Relaxed structures: amorphous Ge28Ga8Se64

A learned potential made each cell by melting and quenching, and DFT then relaxed it at 0 K.

A cell of the glass, with its volume free (8 Ga, 28 Ge and 64 Se atoms), relaxed in r2SCAN+rVV10:
100
Lattice="14.2767 0 0 0 14.2767 0 0 0 14.2767" pbc="T T T"
Se 4.369 3.879 0.121
Se 7.468 1.557 0.209
Ge 2.584 2.308 0.16
Se 9.354 5.001 0.338
Se 2.692 10.586 0.401
Se 11.605 1.431 0.57
Se 0.592 13.647 0.724
Se 1.146 6.997 0.792
Ge 11.604 5.625 1.038
Se 3.76 0.515 1.152
Ge 5.519 2.118 1.335
Se 9.762 11.09 1.439
Ge 13.752 1.327 1.451
Se 0.832 3.268 1.455
Se 12.035 7.899 1.52
Ge 9.795 8.733 1.47
Ga 1.499 9.138 1.894
Ge 10.138 2.896 2.068
Se 6.057 9.753 2.291
Se 5.648 6.011 2.374
Se 13.84 10.302 2.87
Se 12.029 4.35 2.96
Se 6.562 13.311 3.044
Se 10.105 0.008 3.111
Se 2.601 12.565 3.282
Se 9.11 7.589 3.471
Ge 6.772 7.833 3.457
Se 5.975 2.323 3.696
Se 2.939 8.648 3.79
Se 13.968 0.831 3.936
Ge 6.423 11.22 4.123
Ge 6.001 4.589 4.205
Ge 8.419 13.447 4.55
Ga 11.812 0.022 4.759
Ge 2.972 10.776 4.763
Ge 13.961 9.499 5.059
Se 8.557 11.122 5.13
Ge 1.365 13.639 5.059
Se 3.253 0.851 5.448
Se 7.997 4.825 5.416
Se 0.663 7.368 5.532
Se 3.837 4.972 5.609
Se 5.803 7.922 5.662
Se 11.706 12.295 5.928
Se 11.374 2.092 5.996
Se 4.915 11.215 5.998
Se 0.477 3.784 6.192
Se 11.94 9.15 6.239
Se 1.126 11.225 6.308
Se 7.664 0.433 6.388
Ge 2.672 2.895 6.51
Se 11.539 5.29 6.712
Ge 7.427 6.695 6.843
Ge 12.99 7.124 6.911
Ga 9.551 1.331 7.466
Ge 13.325 2.316 7.478
Se 9.297 7.892 7.581
Se 0.102 0.194 7.735
Ge 4.261 5.316 8.024
Ga 12.391 12.981 8.082
Se 8.905 3.389 8.441
Se 2.792 7.114 8.605
Se 3.56 3.143 8.727
Se 6.376 5.863 8.8
Se 7.883 11.361 9.001
Ga 11.655 5.172 9.128
Se 10.721 0.095 9.192
Se 13.351 7.06 9.305
Ge 0.993 5.261 9.4
Se 12.768 11.072 9.478
Se 12.888 3.125 9.646
Ge 9.308 9.176 9.714
Se 4.357 10.543 9.758
Ga 8.979 13.074 10.288
Se 7.22 0.476 10.48
Ge 8.316 2.613 10.578
Ga 3.618 8.455 10.584
Se 9.96 5.911 10.708
Ge 6.474 10.507 10.802
Se 7.296 8.326 10.895
Se 1.217 8.792 11.364
Se 13.046 0.092 11.597
Se 6.611 3.85 11.576
Ge 12.391 12.083 11.576
Se 2.155 12.473 11.585
Se 1.547 5.11 11.828
Se 10.167 2.248 12.04
Se 1.896 1.857 12.206
Se 10.079 12.298 12.283
Ge 5.828 1.673 12.518
Ge 10.529 4.535 12.545
Se 4.44 7.495 12.591
Ge 0.832 14.102 12.679
Ge 1.264 10.699 12.844
Se 6.58 11.7 12.838
Ge 2.116 7.097 12.923
Se 12.721 4.944 13.307
Se 13.207 10.757 13.369
Se 8.661 8.245 13.73
Ga 8.579 10.627 13.685

A cell of the glass, with its volume free (8 Ga, 28 Ge and 64 Se atoms), relaxed in r2SCAN+rVV10:
100
Lattice="14.2754 0 0 0 14.2754 0 0 0 14.2754" pbc="T T T"
Se 6.446 12.201 0.168
Se 0.545 8.21 0.265
Se 13.692 1.22 0.372
Se 2.872 2.973 0.647
Ge 5.222 8.42 0.664
Se 6.623 3.003 0.83
Se 11.802 5.719 0.941
Se 11.256 9.716 0.89
Ge 6.926 5.365 0.952
Ge 1.673 1.002 1.124
Se 10.48 2.595 1.236
Se 4.669 6.175 1.206
Ge 8.373 1.041 1.317
Ge 12.712 7.874 1.36
Se 7.334 9.041 1.441
Se 3.544 9.883 1.522
Se 10.79 13.189 1.71
Ge 12.061 0.895 2.082
Ga 4.62 2.353 2.13
Se 0.309 11.809 2.106
Ge 12.252 11.36 2.295
Se 5.472 0.144 2.576
Se 8.308 5.824 2.797
Se 0.488 4.128 3.058
Ga 9.432 3.771 3.219
Ge 12.646 5.276 3.165
Se 2.011 0.54 3.404
Se 13.218 7.53 3.641
Ge 3.795 9.792 3.849
Se 7.683 11.243 3.869
Ge 0.444 2.099 4.286
Se 12.624 0.942 4.363
Ge 0.227 11.138 4.397
Ge 6.324 1.32 4.47
Se 8.607 1.861 4.458
Se 4.876 3.291 4.493
Se 12.196 10.684 4.565
Se 5.239 8.128 4.713
Se 11.155 4.466 4.754
Se 4.197 11.856 4.823
Se 1.655 9.19 4.907
Ge 7.015 9.55 5.408
Se 8.804 8.054 5.801
Ge 7.782 12.5 5.906
Se 10.048 13.106 5.975
Se 0.78 12.556 6.167
Ga 2.613 11.036 6.426
Se 6.175 14.225 6.384
Se 1.151 2.129 6.538
Ga 3.224 3.336 6.524
Se 7.547 4.641 6.688
Se 2.868 5.6 7.104
Se 6.878 10.873 7.402
Ge 7.82 6.838 7.591
Se 4.717 2.132 8.259
Se 10.918 3.41 8.299
Ga 10.469 12.909 8.276
Se 3.061 9.901 8.474
Ge 6.251 4.078 8.587
Se 13.407 10.378 8.562
Se 12.61 14.118 8.572
Ga 4.59 5.839 8.703
Se 5.943 7.818 8.697
Se 1.62 13.258 9.137
Se 9.611 6.863 9.155
Se 9.938 10.754 9.332
Se 14.048 4.356 9.46
Ge 1.214 10.93 9.52
Se 9.024 0.065 9.613
Ga 11.014 1.425 9.562
Ge 9.641 4.627 9.864
Se 3.663 12.919 10.331
Ga 3.766 2.659 10.449
Se 7.606 3.508 10.459
Ge 12.015 10.472 10.462
Se 1.643 7.634 10.813
Se 6.535 12.222 10.886
Se 3.732 5.009 11.018
Ge 1.273 5.33 11.047
Ge 13.603 14.015 10.97
Se 1.712 1.752 11.256
Ge 12.796 3.934 11.459
Ge 9.405 12.447 11.458
Se 12.105 8.403 11.638
Se 11.96 1.669 11.795
Se 1.092 10.845 11.91
Se 10.708 4.952 11.979
Se 12.012 12.276 12.036
Ge 3.116 0.086 12.156
Ge 0.104 8.697 12.267
Se 8.701 9.552 12.278
Se 5.092 1.404 12.404
Se 4.865 9 12.637
Ge 6.642 10.564 12.691
Ge 6.717 13.816 12.701
Se 8.706 0.736 13.003
Se 0.119 4.756 13.038
Se 7.612 6.118 13.128
Ge 8.983 7.91 14.177
Se 2.493 13.355 14.194

A cell of the glass, with its volume free (8 Ga, 28 Ge and 64 Se atoms), relaxed in r2SCAN+rVV10:
100
Lattice="14.4841 0 0 0 14.4841 0 0 0 14.4841" pbc="T T T"
Ge 11.434 5.285 0.028
Se 6.209 2.481 0.114
Ge 0.271 7.193 0.215
Se 10.941 13.144 0.232
Ga 9.201 0.278 0.43
Se 10.105 2.471 0.515
Se 13.409 1.524 0.6
Se 2.235 3.23 0.581
Se 13.453 9.152 0.661
Se 2.27 13.992 0.721
Se 7.974 5.8 1.128
Ge 3.009 8.494 1.112
Ge 3.633 5.234 1.164
Ge 11.343 8.196 1.234
Se 5.282 8.108 1.266
Se 2.257 10.625 1.808
Se 9.844 9.857 1.984
Se 1.624 6.786 2.212
Ge 6.649 1.601 2.301
Se 7.921 14.111 2.261
Se 11.669 6.222 2.378
Ge 2.964 2.347 2.596
Se 4.597 0.676 2.994
Ge 13.739 1.264 2.956
Se 6.244 11.225 3.268
Ga 5.712 8.957 3.519
Se 3.595 4.426 3.665
Se 1.436 0.99 3.804
Se 7.615 3.192 3.778
Se 12.609 3.016 4.077
Ge 2.36 10.114 4.121
Se 12.738 13.885 4.053
Ge 9.378 9.143 4.225
Se 7.566 7.676 4.414
Se 0.084 9.638 4.669
Se 3.725 8.369 4.82
Ga 5.628 3.772 4.874
Se 2.872 12.245 5.079
Se 9.255 11.241 5.442
Se 11.179 8.232 5.462
Ga 6.76 11.725 5.506
Ge 12.209 1.162 5.586
Se 6.942 14.096 5.602
Se 9.991 0.778 6.195
Se 9.893 4.772 6.154
Se 4.359 2.347 6.471
Se 5.851 5.637 6.493
Ge 0.075 9.803 7.018
Ga 10.747 10.013 6.984
Ge 3.632 11.329 7.094
Ga 5.514 0.351 7.234
Se 2.326 5.955 7.187
Se 13.952 1.024 7.273
Se 5.776 10.47 7.32
Se 12.825 11.559 7.431
Ga 9.791 2.758 7.529
Ge 8.144 5.552 7.475
Se 13.369 8.002 7.956
Ga 5.386 3.787 8.115
Se 12.934 4.751 8.086
Se 3.452 13.617 8.101
Se 2.056 10.01 8.312
Ge 0.321 6.138 8.377
Se 8.231 7.465 8.738
Se 7.744 3.559 8.817
Ge 13.171 2.536 8.917
Se 10.279 9.708 9.315
Ge 3.194 6.123 9.438
Se 6.378 0.84 9.457
Se 10.948 2.362 9.65
Se 4.557 7.97 9.78
Ge 12.09 11.109 9.762
Se 4.146 4.058 10.102
Se 0.509 13.342 10.081
Ge 4.779 13.784 10.092
Ge 6.504 6.522 10.432
Se 1.116 6.275 10.593
Se 5.857 11.764 10.643
Se 11.41 13.241 10.626
Se 0.26 2.707 10.78
Se 13.768 9.862 10.946
Ge 0.899 0.599 11.584
Ge 0.5 11.684 11.807
Se 3.546 0.501 11.86
Se 8.52 4.6 12.23
Se 2.744 11.069 12.323
Se 6.81 8.054 12.388
Se 8.313 14.463 12.489
Se 8.709 10.817 12.646
Ge 6.97 12.427 12.619
Ge 10.101 12.767 12.564
Ge 8.371 6.671 13.426
Se 10.638 7.614 13.42
Se 2.177 7.914 13.429
Ge 3.448 13.053 13.393
Se 13.783 5.358 13.691
Se 13.716 12.359 13.653
Ge 0.303 14.436 13.975
Ge 8.213 3.748 14.428
Se 5.513 12.69 14.472

A cell of the glass, with its volume free (8 Ga, 28 Ge and 64 Se atoms), relaxed in r2SCAN+rVV10:
100
Lattice="14.4429 0 0 0 14.4429 0 0 0 14.4429" pbc="T T T"
Se 10.276 4.396 0.022
Ge 3.381 11.956 0.118
Se 0.762 2.836 0.191
Se 0.257 6.773 0.295
Se 4.019 7.783 0.553
Ge 2.92 3.533 0.8
Ga 8.364 14.113 0.991
Ga 1.762 8.391 1.131
Ge 6.337 2.615 1.246
Se 4.202 1.597 1.308
Se 7.414 8.574 1.57
Se 6.557 4.961 1.698
Ga 13.41 7.006 2.196
Se 12.408 12.962 2.166
Se 11.434 8.247 2.384
Ge 5.171 8.68 2.417
Se 8.689 12.158 2.352
Se 7.979 1.556 2.477
Ga 0.04 3.054 2.454
Se 2.983 5.13 2.565
Se 4.839 10.975 2.669
Se 1.547 12.736 2.654
Se 12.247 2.058 2.79
Se 1.333 8.786 3.413
Ga 2.616 10.827 3.546
Ge 10.564 12.776 3.602
Se 14.013 5.182 3.665
Ge 13.941 11.822 3.7
Se 1.442 1.83 3.944
Se 9.923 5.111 4.102
Ge 2.908 3.605 4.354
Ga 11.985 4.027 4.355
Se 4.987 7.375 4.35
Ge 10.804 7.274 4.472
Se 5.21 2.95 4.673
Se 10.024 0.262 4.947
Ge 12.22 1.091 5.03
Se 5.511 13.665 4.96
Se 8.885 8.333 5.352
Se 10.881 11.178 5.406
Se 13.848 13.867 5.652
Se 12.805 7.396 5.752
Se 2.905 10.721 6.031
Ge 4.835 1.142 6.086
Se 2.466 4.999 6.222
Ga 4.682 8.922 6.154
Se 12.421 2.912 6.446
Se 6.564 10.421 6.483
Ge 4.89 11.998 6.527
Se 6.618 5.336 6.65
Ge 12.414 12.319 6.832
Se 2.673 1.042 6.96
Ge 8.431 6.791 7.13
Ga 12.599 8.977 7.518
Se 14.061 10.834 7.62
Ge 2.658 3.271 7.816
Se 10.179 5.398 7.917
Se 6.419 1.517 8.01
Se 3.792 7.808 8.122
Ge 5.704 6.532 8.5
Se 11.238 13.367 8.622
Se 10.566 9.301 8.716
Se 4.078 12.687 8.671
Se 13.398 6.795 8.922
Se 7.513 7.994 8.964
Ge 4.739 3.052 9.155
Se 0.909 3.623 9.284
Ge 11.012 7.09 9.332
Se 0.809 14.041 9.323
Ge 5.505 14.299 9.633
Ge 12.969 13.968 10.159
Se 5.532 4.944 10.291
Se 2.017 10.549 10.387
Se 7.393 13.2 10.56
Se 12.711 1.737 10.772
Se 4.227 1.45 10.865
Ge 0.802 1.757 10.975
Se 9.624 3.305 11.073
Ge 1.241 12.611 11.247
Ge 13.886 6.918 11.276
Se 10.323 7.128 11.6
Se 1.784 7.162 11.591
Se 13.098 9.015 12.021
Ge 1.009 9.353 12.128
Se 13.443 12.555 12.058
Se 13.278 4.785 12.155
Ge 10.909 4.933 12.238
Se 6.874 6.931 12.53
Ge 6.779 12.068 12.622
Se 2.863 13.547 12.631
Se 8.561 10.488 12.837
Se 5.02 10.386 12.899
Ge 9.25 2.576 13.306
Se 6.81 2.834 13.26
Se 3.735 4.586 13.265
Se 9.975 0.397 13.756
Ge 6.873 9.035 13.762
Ge 5.969 5.181 13.881
Se 1.27 10.468 14.253
Se 6.245 13.609 14.312

A cell of the glass, with its volume free (8 Ga, 28 Ge and 64 Se atoms), relaxed in r2SCAN+rVV10:
100
Lattice="14.2317 0 0 0 14.2317 0 0 0 14.2317" pbc="T T T"
Ge 0.366 9.285 0.016
Se 1.631 7.302 0.228
Se 9.577 6.632 0.267
Se 8.618 3.121 0.668
Se 12.411 8.694 0.757
Se 9.153 10.58 0.776
Se 1.175 1.883 1.007
Ge 6.584 4.265 0.995
Ga 3.645 11.066 1.126
Se 13.603 5.013 1.236
Se 11.581 1.75 1.255
Ge 11.488 10.829 1.297
Se 1.268 10.851 1.522
Se 4.936 2.837 1.931
Se 4.893 8.991 1.972
Ge 13.531 2.788 2.155
Se 4.406 12.868 2.447
Ge 2.272 14.041 2.637
Se 6.985 5.648 2.879
Se 8.812 8.559 3.075
Se 2.977 5.765 3.312
Se 12.4 10.721 3.522
Ge 5.009 4.564 3.589
Ga 6.604 9.36 3.768
Ge 3.769 7.933 3.86
Se 11.16 14.213 3.976
Se 3.106 1.506 4.251
Se 13.918 2.524 4.492
Se 10.195 3.72 4.513
Se 11.863 7.186 4.575
Se 1.821 9.112 4.593
Se 6.849 11.576 4.643
Se 1.061 12.639 4.581
Ge 12.876 12.73 4.715
Se 7.015 1.225 4.813
Ge 11.699 1.971 5.177
Ge 9.797 8.228 5.155
Se 5.595 7.834 5.3
Ga 2.282 0.081 5.891
Se 4.957 4.309 5.969
Se 0.727 5.729 6.241
Se 8.488 6.694 6.447
Se 10.153 10.235 6.369
Ge 6.692 2.802 6.492
Ge 9.806 4.775 6.598
Ge 12.925 6.842 6.649
Ga 6.222 14.019 6.572
Ge 1.51 7.957 6.669
Ge 7.928 11.025 6.68
Se 4.104 12.797 6.83
Se 12.798 12.3 7.077
Se 1.098 1.357 7.526
Se 11.487 1.659 7.509
Se 8.293 13.207 7.535
Se 13.695 8.815 7.653
Ge 13.336 0.206 7.911
Se 3.411 8.586 7.895
Se 8.486 3.41 7.967
Se 11.734 5.219 8.097
Se 6.464 9.952 8.221
Se 5.605 1.611 8.286
Se 6.406 6.185 9.203
Ga 3.87 13.243 9.207
Se 2.864 4.925 9.388
Ge 4.163 6.905 9.439
Se 9.983 8.588 9.408
Ga 7.551 8.29 9.511
Se 1.97 11.815 9.741
Ge 7.375 0.573 9.846
Ga 10.762 6.472 10.096
Se 0.939 5.956 10.256
Se 13.116 14.123 10.255
Se 3.044 1.002 10.434
Se 5.871 12.852 10.498
Ge 1.137 13.802 10.904
Se 9.075 5.034 11.25
Se 9.438 11.767 11.18
Se 3.945 7.909 11.58
Se 6.323 2.135 11.799
Se 12.389 6.592 11.816
Se 10.233 1.503 11.903
Ge 10.007 9.452 11.926
Se 7.454 8.767 12.006
Se 0.302 9.732 11.958
Se 13.619 2.933 12.068
Ga 2.11 11.266 12.238
Ge 2.157 6.534 12.273
Ge 4.74 14.195 12.379
Ge 7.905 6.574 12.816
Ge 10.851 5.212 13.033
Se 4.316 11.026 13.047
Se 2.846 4.387 13.109
Ge 8.184 1.579 13.158
Se 1.166 13.308 13.166
Ge 11.623 2.833 13.346
Se 5.844 5.611 13.391
Ge 9.614 12.337 13.45
Ge 0.714 3.764 13.88
Se 11.902 12.673 14.104
Se 7.805 13.713 14.184

A cell of the glass, with its volume free (8 Ga, 28 Ge and 64 Se atoms), relaxed in r2SCAN+rVV10:
100
Lattice="14.2968 0 0 0 14.2968 0 0 0 14.2968" pbc="T T T"
Ga 9.977 8.408 0.215
Se 2.091 11.069 0.326
Se 5.641 2.512 0.54
Se 13.856 2.424 0.561
Ge 3.143 7.074 0.56
Se 10.737 6.117 0.938
Ge 3.776 12.609 0.898
Ge 8.726 4.798 1.225
Ge 1.219 1.044 1.55
Se 2.473 4.983 1.636
Se 9.296 2.561 1.804
Se 8.983 9.666 1.984
Se 3.641 8.707 2.16
Se 0.31 13.312 2.319
Se 7.644 13.253 2.315
Se 11.063 13.708 2.379
Se 7.116 5.959 2.457
Se 12.787 10.368 2.925
Se 2.602 2.11 3.154
Se 3.863 12.757 3.267
Ge 10.578 9.748 3.639
Se 0.226 7.028 3.743
Ge 12.934 14.163 3.772
Ge 9.405 13.103 3.921
Ge 5.943 13.658 3.851
Ga 8.568 2.554 4.059
Ga 2.544 7.692 4.059
Se 13.072 2.191 4.166
Se 10.708 7.451 4.445
Ga 8.344 6.145 4.464
Se 6.13 1.756 4.63
Se 3.954 5.799 4.606
Ge 14.039 9.152 4.586
Ge 1.024 2.212 4.96
Se 1.986 9.918 5.153
Se 9.534 11.159 5.282
Se 9.324 4.253 5.492
Se 9.468 0.648 5.558
Se 12.728 12.954 5.765
Se 7.051 7.624 5.903
Se 0.991 4.323 6.013
Se 6.223 12.699 6.002
Se 1.673 0.465 6.379
Ge 7.19 0.494 6.476
Ge 5.118 6.209 6.569
Se 12.896 9.663 6.623
Ge 11.312 7.948 6.76
Se 6.024 4.085 7.211
Ge 13.761 0.223 7.255
Se 1.264 7.311 7.356
Se 12.033 5.842 7.522
Se 12.54 2.215 7.607
Se 2.499 3.904 7.807
Ge 8.525 6.693 7.787
Ge 1.693 9.728 7.802
Se 9.624 8.907 8.032
Se 4.191 9.733 8.478
Ga 4.686 7.4 8.636
Se 6.553 0.939 8.673
Ge 1.615 5.74 9.059
Se 10.094 14.152 9.304
Ge 6.755 4.498 9.44
Se 13.766 13.641 9.444
Ge 12.136 1.14 9.698
Se 9.042 3.771 9.653
Ge 12.603 6.46 9.746
Se 6.886 6.92 9.754
Ge 8.518 1.455 10.021
Se 13.548 8.608 10.136
Se 14.115 4.756 10.309
Se 3.371 6.509 10.482
Se 10.563 10.836 10.63
Se 6.891 11.518 10.611
Ge 2.752 9.101 10.656
Se 5.332 3.419 10.958
Se 10.594 6.8 11.103
Se 3.074 12.544 11.07
Se 11.912 2.497 11.539
Ge 11.713 8.962 11.609
Ge 4.992 11.427 12.004
Se 8.019 0.825 12.199
Ga 8.547 10.679 12.171
Ge 11.039 12.866 12.158
Se 4.517 9.148 12.35
Se 2.4 3.576 12.529
Se 13.627 13.258 12.584
Ga 6.815 2.766 12.785
Ge 10.837 4.765 12.852
Se 8.251 8.422 12.88
Ge 1.539 12.727 12.962
Se 8.258 4.778 13.162
Se 1.367 7.66 13.311
Se 5.086 6.324 13.766
Se 9.425 12.206 13.794
Se 12.172 9.235 13.863
Se 13.902 6.256 13.995
Se 2.841 0.353 14.15
Ga 4.144 4.171 14.107
Se 5.813 12.348 14.075
Ge 0.909 4.259 14.18
